Relaxed structures from a DFT study of an O vacancy holding one H in amorphous In-Ga-Zn oxide (In:Ga:Zn = 2:1:3)

They can include metastable forms and reference structures, such as a clean host or a free molecule. Learned potentials proposed many of the starting structures, and made any amorphous part.

A periodic cell (Ga12HIn24O89Zn36, charge +1), relaxed in r2SCAN:
162
Lattice="12.6289 0 0 0 12.6289 0 0 0 12.6289" pbc="T T T"
O 5.045 10.42 -0.001
O 4.614 0.966 0.094
O 8.336 2.658 0.056
O 10.301 4.885 0.532
Zn 4.236 5.507 0.499
Zn 11.79 11.85 0.535
O 5.759 4.266 0.591
O 0.259 6.967 0.709
O 0.619 3.679 0.844
O 7.585 7.194 0.82
O 8.642 10.313 0.802
O 0.618 0.516 0.895
Zn 11.839 8.694 1.107
In 6.641 11.28 1.111
Zn 9.069 1.337 1.183
Zn 8.949 5.942 1.611
O 1.943 10.114 1.736
Zn 1.378 2.171 1.785
In 1.435 5.569 1.817
In 11.423 3.691 1.924
Zn 4.476 1.023 1.985
Zn 1.704 12.009 2.071
O 6.131 2.184 2.216
O 4.875 6.15 2.23
In 5.963 7.893 2.208
O 10.936 11.711 2.301
O 8.147 12.604 2.284
Ga 6.168 4.108 2.423
Ga 9.237 11.069 2.423
O 10.045 2.284 2.689
O 6.702 9.809 2.678
O 5.441 12.097 2.705
O 2.751 1.177 2.753
O 7.889 4.69 2.862
O 11.841 8.839 3.001
O 2.576 4.216 3.107
O 12.403 5.116 3.131
O 9.755 6.865 3.075
Ga 2.446 8.905 3.066
O 2.179 7.07 3.171
O 4.268 8.982 3.177
O 0.083 2.396 3.263
Zn 11.668 6.865 3.369
In 11.519 0.717 3.451
Ga 4.997 10.6 3.743
O 0.626 12.082 3.708
In 6.763 0.826 3.802
Zn 3.758 2.747 4.031
Zn 9.001 3.383 3.974
O 5.135 4.151 4.001
O 9.113 10.243 4.034
In 3.816 5.886 4.073
O 6.781 7.523 4.062
Zn 12.617 10.301 4.178
Ga 7.587 9.179 4.399
In 0.994 3.923 4.529
In 8.374 6.221 4.533
O 3.464 11.39 4.504
Zn 10.465 8.671 4.585
O 1.632 9.294 4.722
In 2.162 0.42 4.77
O 4.944 1.404 4.92
O 7.605 2.47 5.024
O 9.707 4.639 5.346
O 11.934 6.949 5.327
O 6.074 10.034 5.278
O 10.928 0.44 5.412
O 7.806 12.411 5.406
O 2.301 2.389 5.475
O 8.841 8.11 5.516
Zn 6.105 3.738 5.631
O 2.142 5.515 5.652
In 1.297 7.467 5.722
O 11.433 9.993 5.711
Zn 9.913 11.328 5.697
O 7.192 5.26 5.983
O 4.648 6.5 5.958
O 12.263 3.381 6.051
Zn 11.396 5.245 6.099
Zn 5.106 8.46 6.19
In 2.767 10.578 6.297
Ga 8.096 1.314 6.411
Ga 11.344 1.831 6.571
O 1.427 12.146 6.555
O 3.347 8.745 6.888
In 4.751 1.352 6.974
Zn 8.679 4.526 7.039
In 6.777 11.207 6.982
Zn 6.463 6.558 7.14
O 9.621 1.979 7.168
Zn 1.391 2.671 7.209
O 8.885 10.555 7.16
O 4.583 11.731 7.234
O 4.983 3.483 7.27
In 3.617 5.307 7.41
Zn 8.714 8.507 7.421
Zn 11.794 9.143 7.426
O 6.629 8.507 7.544
O 6.773 0.853 7.679
O 0.768 7.981 7.702
O 12.528 1.607 8.045
O 11.588 5.462 8.03
O 8.622 6.398 8.014
O 2.011 4.151 8.273
O 3.188 1.212 8.419
In 0.463 12.116 8.485
O 8.035 3.627 8.557
Zn 2.444 8.671 8.648
O 10.434 8.293 8.666
O 5.63 5.867 8.761
Ga 10.287 6.46 8.828
O 11.719 10.598 8.79
O 2.23 10.781 8.804
Ga 3.604 12.011 8.819
In 0.774 6.049 8.946
Zn 9.043 2.126 9.028
Zn 9.311 10.954 8.991
O 2.817 6.715 9.052
O 7.113 10.913 9.078
In 6.08 3.796 9.293
Zn 6.307 9.16 9.408
Zn 3.034 2.816 9.574
O 9.217 0.276 9.723
Zn 7.563 6.384 9.667
Zn 12.458 2.961 9.774
H 4.713 9.108 9.85
In 6.8 0.124 9.951
Zn 4.229 6.031 10.241
O 4.76 12.132 10.188
O 4.235 4.062 10.34
O 6.46 2.077 10.405
O 10.567 2.635 10.368
O 12.398 0.145 10.45
O 9.94 5.826 10.529
O 0.12 7.514 10.5
In 11.495 9.28 10.497
O 0.14 4.783 10.597
O 7.39 8.059 10.592
Ga 10.722 0.796 10.742
O 1.523 2.362 10.757
O 9.591 10.209 10.78
O 7.335 4.889 10.901
In 9.195 4.021 11.4
Zn 4.582 8.829 11.542
O 2.61 8.821 11.631
Zn 1.244 0.68 11.653
Zn 1.537 4.009 11.756
In 11.548 6.175 11.839
O 4.916 6.911 11.846
Zn 1.624 7.234 11.834
Zn 8.945 11.641 11.896
Ga 4.273 11.971 11.928
O 2.44 11.777 11.964
In 8.644 8.617 12.105
O 7.198 12.461 12.065
Zn 6.622 6.003 12.25
O 10.614 8.08 12.309
O 12.499 10.156 12.374
O 10.306 0.33 12.483
In 6.291 2.275 12.472
O 2.449 5.548 12.527
Ga 1.749 10.152 12.489

A periodic cell (Ga12HIn24O89Zn36, charge +1), relaxed in HSE06:
162
Lattice="12.6289 0 0 0 12.6289 0 0 0 12.6289" pbc="T T T"
O 5.05 10.428 0.006
O 4.638 0.962 0.094
O 8.326 2.65 0.052
O 10.304 4.88 0.535
Zn 4.237 5.536 0.511
Zn 11.786 11.859 0.54
O 5.752 4.271 0.603
O 0.237 6.946 0.715
O 7.581 7.198 0.82
O 8.643 10.309 0.809
O 0.631 0.503 0.888
O 0.615 3.671 0.856
Zn 11.845 8.692 1.102
In 6.641 11.277 1.115
Zn 9.07 1.34 1.189
Zn 8.937 5.939 1.618
O 1.943 10.107 1.747
Zn 1.369 2.151 1.79
In 1.423 5.562 1.824
In 11.427 3.686 1.918
Zn 4.485 1.009 1.98
Zn 1.703 12.003 2.081
O 6.127 2.186 2.227
O 4.869 6.181 2.24
In 5.981 7.893 2.233
O 10.917 11.74 2.298
O 8.134 12.608 2.283
Ga 6.167 4.101 2.427
Ga 9.227 11.082 2.426
O 10.052 2.3 2.687
O 6.71 9.807 2.675
O 5.454 12.093 2.714
O 2.762 1.176 2.758
O 7.876 4.698 2.868
O 11.837 8.832 3.002
O 2.559 4.224 3.113
O 12.398 5.1 3.126
O 9.742 6.862 3.078
Ga 2.462 8.898 3.069
O 2.183 7.067 3.159
O 4.278 8.993 3.177
O 0.072 2.383 3.258
Zn 11.65 6.848 3.36
In 11.515 0.716 3.458
Ga 5.004 10.603 3.748
O 0.622 12.08 3.713
In 6.755 0.835 3.808
Zn 3.748 2.744 4.036
Zn 8.992 3.396 3.976
O 5.115 4.158 3.987
O 9.114 10.259 4.035
In 3.8 5.88 4.064
O 6.788 7.542 4.081
Zn 0.009 10.284 4.192
Ga 7.596 9.196 4.405
In 0.981 3.905 4.516
In 8.376 6.237 4.54
O 3.466 11.393 4.503
Zn 10.47 8.681 4.576
O 1.651 9.269 4.729
In 2.157 0.41 4.766
O 4.948 1.418 4.932
O 7.597 2.48 5.023
O 9.694 4.653 5.349
O 11.92 6.934 5.312
O 6.088 10.051 5.279
O 10.931 0.434 5.405
O 7.781 12.437 5.411
O 2.278 2.374 5.453
O 8.85 8.121 5.507
Zn 6.095 3.755 5.618
O 2.115 5.512 5.637
In 1.261 7.447 5.695
O 11.444 9.983 5.719
Zn 9.93 11.316 5.712
O 12.253 3.368 6.034
O 7.181 5.279 5.964
O 4.61 6.492 5.96
Zn 11.387 5.234 6.108
Zn 5.128 8.462 6.182
In 2.792 10.595 6.298
Ga 8.081 1.337 6.415
Ga 11.343 1.817 6.567
O 1.444 12.139 6.551
O 3.403 8.802 6.909
In 4.764 1.37 6.975
Zn 8.654 4.551 7.038
In 6.777 11.243 6.973
Zn 6.428 6.536 7.144
O 9.624 1.958 7.16
Zn 1.377 2.657 7.192
O 8.874 10.565 7.164
O 4.598 11.754 7.226
O 4.961 3.508 7.256
In 3.57 5.282 7.374
Zn 8.712 8.496 7.411
Zn 11.811 9.138 7.441
O 6.64 8.479 7.54
O 6.767 0.866 7.681
O 0.792 7.965 7.675
O 12.53 1.582 8.026
O 11.606 5.485 8.031
O 8.645 6.382 8.022
O 1.992 4.137 8.257
O 3.214 1.221 8.409
O 7.99 3.583 8.505
In 0.481 12.107 8.485
Zn 2.462 8.656 8.612
O 10.436 8.293 8.667
O 5.689 5.868 8.8
Ga 10.299 6.463 8.836
O 11.788 10.571 8.812
O 2.244 10.811 8.806
Ga 3.623 12.024 8.808
Zn 9.055 2.133 9.017
In 0.777 6.052 8.953
O 2.823 6.685 9.013
Zn 9.248 10.955 9.009
O 7.094 10.933 9.063
In 6.083 3.794 9.299
Zn 6.327 9.153 9.397
Zn 3.024 2.822 9.563
O 9.207 0.278 9.728
Zn 7.564 6.382 9.667
Zn 12.462 2.955 9.798
H 4.721 9.11 9.863
In 6.788 0.129 9.967
Zn 4.246 6.027 10.211
O 4.76 12.136 10.189
O 4.242 4.06 10.315
O 12.396 0.173 10.43
O 6.448 2.076 10.417
O 10.557 2.634 10.37
O 9.966 5.8 10.526
O 0.118 7.515 10.5
In 11.492 9.279 10.496
O 0.148 4.793 10.601
O 7.412 8.063 10.601
Ga 10.713 0.792 10.734
O 1.529 2.367 10.767
O 9.598 10.206 10.78
O 7.365 4.88 10.913
In 9.207 4.019 11.426
Zn 1.245 0.668 11.642
Zn 4.569 8.827 11.56
O 2.603 8.813 11.669
Zn 1.527 4.014 11.772
In 11.545 6.179 11.836
O 4.913 6.902 11.832
Zn 1.608 7.232 11.855
Zn 8.948 11.634 11.905
Ga 4.283 11.972 11.928
O 2.452 11.773 11.974
In 8.648 8.62 12.114
O 7.195 12.426 12.057
Zn 6.62 6.008 12.24
O 10.611 8.08 12.298
O 12.503 10.158 12.38
O 10.305 0.329 12.472
In 6.282 2.3 12.471
Ga 1.751 10.158 12.5
O 2.442 5.55 12.556

A periodic cell (Ga12HIn24O89Zn36, net moment 1 μB), relaxed in r2SCAN:
162
Lattice="12.6289 0 0 0 12.6289 0 0 0 12.6289" pbc="T T T"
O 4.591 0.886 0.085
Zn 4.367 5.269 0.199
Ga 1.66 10.236 0.19
O 10.265 4.869 0.425
O 2.596 8.671 0.434
O 5.574 3.926 0.6
O 0.233 6.907 0.612
Zn 11.814 11.925 0.576
O 7.622 7.258 0.733
O 0.624 3.7 0.771
O 8.704 10.415 0.755
O 0.655 0.585 0.924
Zn 11.821 8.628 1.012
In 6.648 11.297 1.112
Zn 9.057 1.381 1.19
Zn 8.812 5.826 1.489
In 1.441 5.543 1.729
Zn 1.484 2.3 1.816
In 11.404 3.694 1.831
Zn 4.479 0.979 1.963
O 4.929 6.004 2.083
In 5.938 7.831 2.085
O 1.576 10.366 2.06
O 6.096 2.099 2.341
Zn 1.673 12.257 2.284
O 8.121 12.624 2.289
Ga 6.053 4.057 2.393
Ga 9.28 11.136 2.399
O 11.012 11.744 2.382
O 6.742 9.729 2.541
O 10.02 2.314 2.674
Ga 2.441 8.824 2.725
O 2.806 1.207 2.819
O 7.782 4.63 2.808
O 5.4 12.021 2.755
O 9.633 6.741 2.942
O 11.728 8.784 2.897
O 2.532 4.124 3.019
O 2.201 7.005 3.045
O 4.248 8.979 2.972
O 0.042 2.43 3.141
O 12.385 5.12 3.058
Zn 11.507 6.802 3.213
In 11.55 0.774 3.557
Ga 4.905 10.527 3.762
In 6.669 0.766 3.898
Zn 8.923 3.357 3.931
In 3.818 5.898 3.933
Zn 0.022 10.317 3.876
O 6.731 7.472 3.953
O 9.084 10.283 3.988
O 0.666 12.219 3.962
Zn 3.728 2.719 4.076
O 5.075 4.142 4.051
Ga 7.578 9.135 4.229
In 0.93 3.847 4.481
In 8.299 6.186 4.474
O 1.606 9.111 4.485
Zn 10.492 8.689 4.569
O 3.437 11.174 4.695
In 2.43 0.337 4.983
O 7.539 2.459 5.035
O 4.795 1.293 5.071
O 11.723 6.932 5.213
O 6.101 9.97 5.167
O 9.555 4.63 5.337
O 2.215 2.382 5.428
O 8.822 8.104 5.378
O 10.774 0.534 5.453
O 2.043 5.477 5.475
In 1.077 7.354 5.486
O 11.496 10.078 5.538
O 7.776 12.425 5.497
Zn 9.944 11.344 5.616
Zn 6.105 3.745 5.657
O 12.1 3.39 5.908
O 4.482 6.684 5.877
Zn 11.284 5.187 6.003
O 7.118 5.324 6.043
Zn 5.04 8.591 6.214
In 2.248 10.197 6.219
Ga 8.137 1.359 6.427
Ga 11.332 1.878 6.633
O 1.533 12.075 6.713
In 6.903 11.029 6.929
Zn 8.615 4.587 7.109
In 3.438 5.141 7.108
Zn 6.302 6.651 7.093
O 9.021 10.514 7.128
In 4.83 1.315 7.197
O 9.597 2.162 7.199
O 1.029 8.625 7.196
Zn 1.618 2.349 7.299
O 4.985 3.612 7.295
Zn 8.79 8.492 7.292
Zn 11.841 9.429 7.348
O 3.764 9.382 7.388
O 4.994 11.823 7.372
O 6.711 8.612 7.503
O 6.918 1.208 7.82
O 11.719 5.641 7.869
O 8.753 6.513 7.938
O 12.545 1.596 8.049
O 1.921 4.057 8.209
O 3.093 1.47 8.294
O 2.681 6.616 8.418
O 10.601 8.391 8.588
Ga 10.426 6.568 8.738
Ga 4.066 10.959 8.737
In 0.73 12.135 8.681
O 8.148 3.858 8.835
Zn 2.447 8.603 8.772
O 11.786 10.739 8.839
O 5.8 6.079 8.857
Zn 8.995 2.158 9.048
In 0.844 5.796 8.954
Zn 9.402 11.037 8.966
O 2.261 10.679 9.127
O 7.284 10.995 9.077
In 6.076 3.979 9.397
Zn 6.429 9.241 9.397
Zn 3.124 2.915 9.566
Zn 7.728 6.408 9.593
H 4.862 9.671 9.662
In 6.7 0.197 9.845
O 9.265 0.32 9.756
Zn 12.552 2.786 9.801
Zn 4.095 6.283 9.868
O 4.673 12.201 10.053
O 4.164 4.362 10.308
O 6.267 2.15 10.376
O 10.589 2.685 10.371
O 9.982 5.878 10.401
O 0.283 7.519 10.381
In 11.561 9.301 10.44
O 12.474 0.32 10.51
O 0.142 4.691 10.591
O 3.333 7.9 10.584
O 7.285 8.056 10.682
Ga 10.747 0.871 10.783
O 1.677 2.366 10.804
O 9.613 10.222 10.755
O 7.266 5.112 11.043
In 9.12 4.081 11.295
Zn 1.366 0.702 11.73
Zn 1.623 4.036 11.736
In 11.586 6.14 11.748
Zn 1.769 7.347 11.8
Zn 8.914 11.723 11.792
Ga 4.254 11.964 11.795
Zn 6.459 6.61 11.93
Zn 4.252 8.882 11.912
O 2.443 11.68 12.025
O 7.149 12.52 12.024
O 10.664 8.074 12.149
In 8.711 8.707 12.104
O 12.473 10.181 12.389
O 10.306 0.341 12.504
In 6.32 2.117 12.457
O 2.553 5.569 12.497
O 5.1 10.451 12.532
O 8.34 2.63 12.581

A periodic cell (Ga12HIn24O89Zn36, net moment 1 μB), relaxed in HSE06:
162
Lattice="12.6289 0 0 0 12.6289 0 0 0 12.6289" pbc="T T T"
O 4.601 0.896 0.095
Ga 1.667 10.232 0.183
Zn 4.359 5.326 0.308
O 10.278 4.87 0.437
O 2.598 8.675 0.367
O 5.565 3.942 0.64
O 0.22 6.888 0.62
Zn 11.8 11.925 0.574
O 7.633 7.273 0.743
O 8.7 10.415 0.749
O 0.63 3.694 0.788
O 0.656 0.574 0.91
Zn 11.84 8.622 1.007
In 6.642 11.296 1.113
Zn 9.046 1.382 1.195
Zn 8.825 5.845 1.508
In 1.439 5.549 1.734
Zn 1.471 2.276 1.821
In 11.419 3.695 1.833
Zn 4.495 0.965 1.977
O 4.891 6.098 2.095
In 5.949 7.863 2.106
O 1.61 10.343 2.053
O 6.121 2.076 2.343
Zn 1.666 12.238 2.262
O 8.112 12.619 2.289
Ga 6.096 3.998 2.41
Ga 9.262 11.133 2.393
O 10.979 11.767 2.365
O 6.777 9.73 2.523
O 10.032 2.332 2.663
O 2.808 1.189 2.819
O 7.793 4.635 2.817
Ga 2.454 8.834 2.78
O 5.415 12.018 2.774
O 11.735 8.782 2.899
O 2.527 4.142 3.035
O 9.646 6.741 2.967
O 2.203 7.016 3.044
O 4.254 9.031 2.992
O 0.039 2.415 3.149
O 12.393 5.106 3.055
Zn 11.524 6.794 3.228
In 11.527 0.775 3.537
Ga 4.875 10.571 3.804
In 6.69 0.766 3.907
Zn 8.945 3.376 3.945
In 3.81 5.891 3.928
Zn 0.019 10.292 3.907
O 0.63 12.2 3.921
O 5.073 4.144 4.013
O 6.742 7.494 3.959
O 9.085 10.294 3.988
Zn 3.73 2.702 4.082
Ga 7.576 9.157 4.229
In 0.928 3.844 4.473
In 8.299 6.205 4.477
O 1.624 9.114 4.524
Zn 10.487 8.689 4.559
O 3.415 11.221 4.735
In 2.323 0.328 4.968
O 7.566 2.462 5.033
O 4.868 1.343 5.064
O 11.756 6.929 5.214
O 6.098 9.992 5.165
O 9.562 4.658 5.342
O 10.795 0.527 5.435
O 2.206 2.358 5.409
O 8.82 8.116 5.373
O 2.031 5.478 5.475
In 1.09 7.357 5.518
O 7.767 12.434 5.513
Zn 6.098 3.739 5.63
O 11.488 10.06 5.557
Zn 9.949 11.337 5.627
O 12.101 3.383 5.893
O 4.466 6.677 5.869
Zn 11.297 5.19 6.013
O 7.108 5.33 6.01
Zn 5.044 8.595 6.209
In 2.249 10.212 6.258
Ga 8.12 1.367 6.441
Ga 11.335 1.869 6.617
O 1.464 12.063 6.693
In 6.9 11.04 6.933
Zn 8.597 4.621 7.091
In 3.415 5.117 7.095
Zn 6.263 6.62 7.085
O 9.005 10.514 7.138
In 4.833 1.31 7.165
O 9.607 2.114 7.2
O 1.043 8.629 7.206
Zn 1.617 2.336 7.292
O 4.965 3.626 7.261
Zn 8.77 8.484 7.285
O 3.769 9.386 7.383
Zn 11.846 9.417 7.369
O 4.998 11.824 7.37
O 6.695 8.598 7.494
O 6.894 1.21 7.82
O 11.728 5.658 7.876
O 8.769 6.519 7.944
O 12.544 1.585 8.03
O 1.905 4.04 8.196
O 3.109 1.46 8.255
O 2.662 6.58 8.399
O 10.608 8.386 8.61
Ga 4.069 10.99 8.742
In 0.706 12.13 8.671
O 8.114 3.849 8.779
Ga 10.433 6.569 8.752
Zn 2.484 8.586 8.759
O 5.822 6.07 8.864
O 11.805 10.721 8.868
Zn 9.009 2.183 9.041
In 0.842 5.767 8.961
Zn 9.371 11.037 8.98
O 2.265 10.717 9.085
O 7.263 11.005 9.073
In 6.082 3.968 9.383
Zn 6.435 9.23 9.389
Zn 3.119 2.892 9.546
Zn 7.73 6.391 9.589
H 4.854 9.688 9.67
O 9.25 0.324 9.757
Zn 12.558 2.753 9.813
Zn 4.095 6.252 9.844
In 6.696 0.204 9.852
O 4.678 12.217 10.062
O 4.177 4.334 10.249
O 6.29 2.154 10.381
O 10.567 2.687 10.381
O 10.004 5.853 10.405
O 0.272 7.498 10.392
In 11.548 9.287 10.447
O 12.463 0.371 10.48
O 3.345 7.884 10.54
O 0.143 4.678 10.595
O 7.305 8.053 10.684
Ga 10.724 0.872 10.778
O 1.695 2.361 10.809
O 9.611 10.218 10.76
O 7.301 5.085 11.039
In 9.138 4.08 11.34
Zn 1.363 0.687 11.715
Zn 1.617 4.027 11.748
In 11.595 6.143 11.744
Zn 1.781 7.332 11.782
Zn 8.902 11.722 11.796
Ga 4.265 11.978 11.803
Zn 6.513 6.587 11.935
Zn 4.238 8.903 11.869
O 2.454 11.679 12.027
O 7.137 12.512 12.027
O 10.661 8.075 12.146
In 8.715 8.711 12.107
In 6.303 2.148 12.448
O 12.48 10.184 12.391
O 10.298 0.341 12.492
O 2.55 5.559 12.508
O 5.102 10.461 12.527
O 8.319 2.637 12.598

A periodic cell (Ga12HIn24O89Zn36, charge -1), relaxed in r2SCAN:
162
Lattice="12.6289 0 0 0 12.6289 0 0 0 12.6289" pbc="T T T"
O 4.567 1.138 0.031
O 8.405 2.726 0.069
Zn 4.289 5.488 0.428
O 5.847 4.279 0.494
O 10.371 4.913 0.517
Zn 11.822 11.896 0.508
O 0.294 7.013 0.687
O 7.745 7.091 0.666
O 0.624 3.694 0.809
O 8.604 10.361 0.777
O 0.657 0.549 0.89
Zn 11.872 8.738 1.081
In 6.614 11.367 1.109
Zn 9.08 1.371 1.191
Zn 8.974 5.918 1.595
Zn 1.437 2.238 1.791
In 1.429 5.579 1.787
O 2.112 10.177 1.752
Zn 4.484 1.144 1.934
In 11.432 3.688 1.903
In 5.857 7.952 2.006
Zn 1.749 12.056 2.071
O 6.127 2.254 2.229
O 4.953 5.94 2.248
O 8.133 0.034 2.294
O 10.923 11.743 2.254
Ga 6.094 4.217 2.408
Ga 9.216 11.119 2.397
O 2.765 1.179 2.749
O 10.029 2.319 2.706
O 6.62 9.957 2.706
O 5.394 12.211 2.698
O 7.856 4.711 2.857
O 11.816 8.862 2.967
O 2.512 4.172 3.06
O 12.39 5.14 3.095
O 9.728 6.906 3.052
O 2.224 7.09 3.108
Ga 2.466 8.937 3.105
O 0.073 2.406 3.203
Zn 11.632 6.88 3.337
In 11.512 0.739 3.418
O 4.254 8.953 3.564
Ga 5.025 10.694 3.748
O 0.615 12.088 3.672
In 6.729 0.885 3.859
O 6.73 7.593 3.875
Zn 8.951 3.408 3.977
In 3.756 5.767 4
O 9.101 10.283 4.001
Zn 3.767 2.663 4.131
O 5.092 4.059 4.057
Zn 12.559 10.329 4.164
Ga 7.55 9.228 4.308
In 0.93 3.909 4.528
In 8.281 6.27 4.456
O 3.458 11.407 4.529
Zn 10.416 8.685 4.558
O 1.545 9.319 4.686
In 2.134 0.395 4.772
O 4.904 1.307 5.058
O 7.56 2.53 5.078
O 9.615 4.716 5.309
O 11.891 6.95 5.287
O 6.086 10.052 5.262
O 10.99 0.426 5.373
O 2.214 2.38 5.408
O 8.761 8.147 5.46
Zn 4.834 8.396 5.503
O 7.806 12.492 5.463
O 2.087 5.497 5.582
Zn 6.079 3.801 5.711
In 1.267 7.464 5.654
O 11.374 10.004 5.69
Zn 9.881 11.408 5.693
O 12.11 3.393 5.95
O 4.577 6.456 5.854
O 7.08 5.425 5.957
Zn 11.325 5.253 6.075
In 2.777 10.563 6.32
Ga 7.991 1.427 6.533
Ga 11.349 1.814 6.56
O 1.413 12.104 6.551
O 3.283 8.64 6.691
Zn 8.578 4.689 6.986
Zn 6.273 6.797 7.022
In 6.809 11.153 6.956
In 4.631 1.217 7.121
O 9.656 1.748 7.231
O 8.923 10.594 7.188
Zn 1.556 2.51 7.269
O 4.884 3.483 7.26
In 3.535 5.261 7.327
O 4.622 11.534 7.3
Zn 8.732 8.529 7.382
Zn 11.808 9.204 7.405
O 0.697 7.905 7.63
O 6.72 8.606 7.56
O 6.661 0.789 7.719
O 12.536 1.632 8.032
O 11.533 5.457 8.012
O 8.658 6.396 8.015
O 7.826 3.366 8.109
O 1.89 4.201 8.219
O 2.914 1.393 8.26
Zn 2.369 8.562 8.491
In 0.675 12.17 8.54
O 5.658 5.93 8.681
O 10.442 8.348 8.653
O 2.337 10.553 8.742
Ga 10.297 6.513 8.836
O 11.979 10.58 8.808
In 0.746 6.017 8.891
O 2.813 6.696 8.944
Zn 9.071 2.24 9.01
Ga 4.107 11.013 9.012
Zn 9.217 11.01 9.027
O 7.108 10.991 9.117
In 6.07 3.831 9.195
Zn 6.387 9.202 9.386
Zn 3.036 2.832 9.549
Zn 7.458 6.486 9.556
H 4.701 9.546 9.55
Zn 12.483 2.993 9.677
O 9.186 0.324 9.761
In 6.801 0.227 9.931
Zn 4.226 6.069 10.129
O 4.685 12.363 10.081
O 4.234 4.092 10.248
O 10.551 2.689 10.308
O 12.409 0.189 10.441
O 6.567 2.186 10.388
O 9.988 5.895 10.546
O 0.206 7.547 10.471
In 11.553 9.333 10.475
O 0.127 4.799 10.575
O 7.371 8.114 10.579
Ga 10.726 0.841 10.709
O 1.519 2.405 10.739
O 7.417 4.887 10.705
O 9.628 10.274 10.776
In 9.247 4.096 11.421
Zn 1.247 0.74 11.649
Zn 1.538 4.045 11.728
O 4.956 6.83 11.717
In 11.604 6.231 11.822
Zn 1.684 7.268 11.805
O 2.754 8.82 11.786
Zn 8.932 11.708 11.886
O 2.435 11.813 11.87
Ga 4.249 12.15 11.851
Zn 6.683 5.961 12.141
In 8.671 8.63 12.091
O 7.2 12.596 12.082
O 10.68 8.165 12.242
Zn 4.614 8.683 12.406
O 12.582 10.195 12.394
O 10.332 0.38 12.463
In 6.364 2.308 12.46
O 2.473 5.564 12.512
Ga 1.83 10.195 12.506
O 5.044 10.633 12.55

A periodic cell (Ga12HIn24O89Zn36, charge -1), relaxed in HSE06:
162
Lattice="12.6289 0 0 0 12.6289 0 0 0 12.6289" pbc="T T T"
O 4.582 1.157 0.026
O 8.395 2.72 0.052
Zn 4.3 5.533 0.441
O 5.846 4.286 0.498
O 10.387 4.892 0.511
Zn 11.812 11.897 0.518
O 7.815 7.058 0.614
O 0.278 6.985 0.691
O 0.628 3.681 0.821
O 8.592 10.352 0.784
O 0.66 0.535 0.883
Zn 11.883 8.728 1.07
In 6.599 11.367 1.115
Zn 9.075 1.377 1.188
Zn 8.987 5.909 1.602
Zn 1.423 2.213 1.802
In 1.43 5.567 1.793
O 2.106 10.171 1.765
Zn 4.488 1.147 1.926
In 11.443 3.684 1.9
In 5.819 7.979 2.02
Zn 1.744 12.051 2.081
O 6.113 2.271 2.242
O 8.114 0.045 2.287
O 4.952 5.914 2.274
O 10.889 11.776 2.251
Ga 6.08 4.229 2.415
Ga 9.188 11.134 2.398
O 10.036 2.335 2.694
O 6.623 10.004 2.74
O 5.39 12.225 2.709
O 2.768 1.17 2.755
O 7.845 4.72 2.862
O 11.808 8.855 2.961
O 2.495 4.173 3.075
O 12.395 5.124 3.088
O 9.736 6.895 3.062
O 2.252 7.082 3.079
Ga 2.48 8.927 3.108
O 0.059 2.39 3.205
Zn 11.636 6.864 3.348
In 11.5 0.737 3.426
O 4.254 8.978 3.597
O 0.6 12.08 3.676
O 6.744 7.614 3.848
Ga 5.032 10.713 3.767
In 6.716 0.901 3.857
Zn 8.944 3.426 3.972
In 3.749 5.755 4.004
O 9.098 10.299 4
Zn 3.759 2.651 4.146
O 5.071 4.054 4.069
Zn 12.575 10.302 4.177
Ga 7.54 9.246 4.31
In 8.274 6.285 4.446
In 0.924 3.897 4.523
Zn 10.398 8.7 4.518
O 3.458 11.426 4.553
O 1.556 9.287 4.686
In 2.109 0.381 4.772
O 4.915 1.317 5.069
O 7.562 2.532 5.07
O 9.607 4.733 5.306
O 11.915 6.929 5.283
O 6.087 10.063 5.283
O 10.986 0.424 5.371
O 2.19 2.356 5.395
O 8.756 8.157 5.443
Zn 4.826 8.409 5.517
O 7.774 12.508 5.461
O 2.08 5.497 5.575
Zn 6.08 3.81 5.703
In 1.262 7.455 5.662
O 11.374 9.981 5.691
Zn 9.896 11.387 5.701
O 12.102 3.385 5.929
O 7.077 5.439 5.935
O 4.552 6.462 5.859
Zn 11.322 5.245 6.079
In 2.803 10.59 6.342
Ga 7.985 1.435 6.524
Ga 11.348 1.813 6.554
O 1.41 12.091 6.555
O 3.296 8.679 6.707
Zn 8.562 4.703 6.978
Zn 6.257 6.777 7.029
In 6.811 11.18 6.953
In 4.652 1.232 7.118
O 9.653 1.756 7.211
O 8.91 10.599 7.19
Zn 1.566 2.489 7.267
O 4.881 3.503 7.253
In 3.516 5.243 7.31
O 4.631 11.553 7.308
Zn 8.719 8.519 7.366
Zn 11.81 9.186 7.413
O 0.712 7.896 7.628
O 6.716 8.585 7.558
O 6.665 0.807 7.723
O 12.54 1.616 8.013
O 11.553 5.474 8.013
O 8.675 6.394 8.018
O 7.824 3.367 8.1
O 2.945 1.402 8.239
O 1.884 4.194 8.204
Zn 2.382 8.56 8.482
In 0.657 12.149 8.53
O 5.694 5.917 8.694
O 10.447 8.341 8.659
O 2.347 10.571 8.743
Ga 10.308 6.51 8.838
O 12 10.556 8.823
In 0.757 6.014 8.896
O 2.819 6.674 8.919
Zn 9.07 2.232 8.993
Ga 4.115 11.029 9.013
Zn 9.191 11.011 9.037
O 7.091 11.009 9.103
In 6.086 3.83 9.192
Zn 6.399 9.203 9.376
Zn 3.033 2.826 9.545
Zn 7.476 6.486 9.564
H 4.696 9.559 9.551
Zn 12.486 2.984 9.69
O 9.183 0.325 9.751
In 6.794 0.229 9.946
Zn 4.242 6.048 10.106
O 4.686 12.372 10.088
O 4.252 4.075 10.219
O 10.542 2.685 10.306
O 12.403 0.209 10.411
O 6.57 2.185 10.387
O 10.014 5.869 10.539
O 0.21 7.541 10.474
In 11.545 9.319 10.474
O 0.139 4.803 10.574
O 7.402 8.13 10.567
Ga 10.713 0.836 10.7
O 1.524 2.405 10.743
O 7.439 4.879 10.708
O 9.635 10.271 10.778
In 9.253 4.095 11.429
Zn 1.237 0.727 11.637
Zn 1.529 4.046 11.741
O 4.955 6.816 11.689
In 11.604 6.228 11.816
Zn 1.677 7.267 11.828
O 2.748 8.817 11.817
Zn 8.927 11.694 11.897
O 2.442 11.819 11.882
Ga 4.254 12.168 11.854
Zn 6.681 5.969 12.134
In 8.679 8.623 12.095
O 7.197 12.575 12.076
O 10.687 8.166 12.222
O 10.328 0.373 12.447
In 6.354 2.343 12.448
O 12.588 10.198 12.4
O 2.471 5.561 12.536
Zn 4.607 8.676 12.456
Ga 1.836 10.203 12.516
O 5.036 10.667 12.562
